Relaxed structures: CsK3IBr3

One point defect at a time was put into CsK3IBr3: K vacancy; Cs vacancy. The perfect cell has 32 atoms. Its lattice was held, and the atoms relaxed.

CsK3IBr3 (Pm-3m), relaxed in r2SCAN (VASP):
{"group": "Pm-3m", "cell": {"a": 6.964}, "sites": [["Br", "3c", 0, 0.5, 0.5], ["Cs", "1b", 0.5, 0.5, 0.5], ["I", "1a", 0, 0, 0], ["K", "3d", 0, 0, 0.5]]}

CsK3IBr3 (Pm-3m), relaxed in PBEsol (GPAW):
{"group": "Pm-3m", "cell": {"a": 6.871}, "sites": [["Br", "3c", 0, 0.5, 0.5], ["Cs", "1b", 0.5, 0.5, 0.5], ["I", "1a", 0, 0, 0], ["K", "3d", 0, 0, 0.5]]}

A neutral K vacancy in CsK3IBr3 (Pm-3m), 32-atom cell, spin-polarized, relaxed in r2SCAN (VASP):
{"group": "I4/mmm", "cell": {"a": 13.928, "c": 13.928}, "sites": [["Br", "8f", 0.25, 0.25, 0.25], ["Br", "8i", 0, 0.2701, 0], ["Br", "8j", 0, 0.2454, 0.5], ["Cs", "8h", 0.2476, 0.2476, 0], ["I", "4d", 0, 0.5, 0.25], ["I", "4e", 0, 0, 0.249], ["K", "2b", 0, 0, 0.5], ["K", "4c", 0, 0.5, 0], ["K", "16n", 0, 0.2499, 0.2458]]}

A neutral K vacancy in CsK3IBr3 (Pm-3m), 32-atom cell, spin-polarized, relaxed in PBEsol (GPAW):
{"group": "I4/mmm", "cell": {"a": 13.741, "c": 13.741}, "sites": [["Br", "8f", 0.25, 0.25, 0.25], ["Br", "8i", 0, 0.2698, 0], ["Br", "8j", 0, 0.2459, 0.5], ["Cs", "8h", 0.2477, 0.2477, 0], ["I", "4d", 0, 0.5, 0.25], ["I", "4e", 0, 0, 0.2501], ["K", "2b", 0, 0, 0.5], ["K", "4c", 0, 0.5, 0], ["K", "16n", 0, 0.2495, 0.2457]]}

A neutral Cs vacancy in CsK3IBr3 (Pm-3m), 32-atom cell, spin-polarized, relaxed in r2SCAN (VASP):
{"group": "Im-3m", "cell": {"a": 13.928}, "sites": [["Br", "12d", 0, 0.25, 0.5], ["Br", "12e", 0, 0, 0.2479], ["Cs", "6b", 0, 0, 0.5], ["I", "8c", 0.25, 0.25, 0.25], ["K", "24h", 0, 0.2467, 0.2467]]}

A neutral Cs vacancy in CsK3IBr3 (Pm-3m), 32-atom cell, spin-polarized, relaxed in PBEsol (GPAW):
{"group": "Im-3m", "cell": {"a": 13.741}, "sites": [["Br", "12d", 0, 0.25, 0.5], ["Br", "12e", 0, 0, 0.249], ["Cs", "6b", 0, 0, 0.5], ["I", "8c", 0.25, 0.25, 0.25], ["K", "24h", 0, 0.246, 0.246]]}
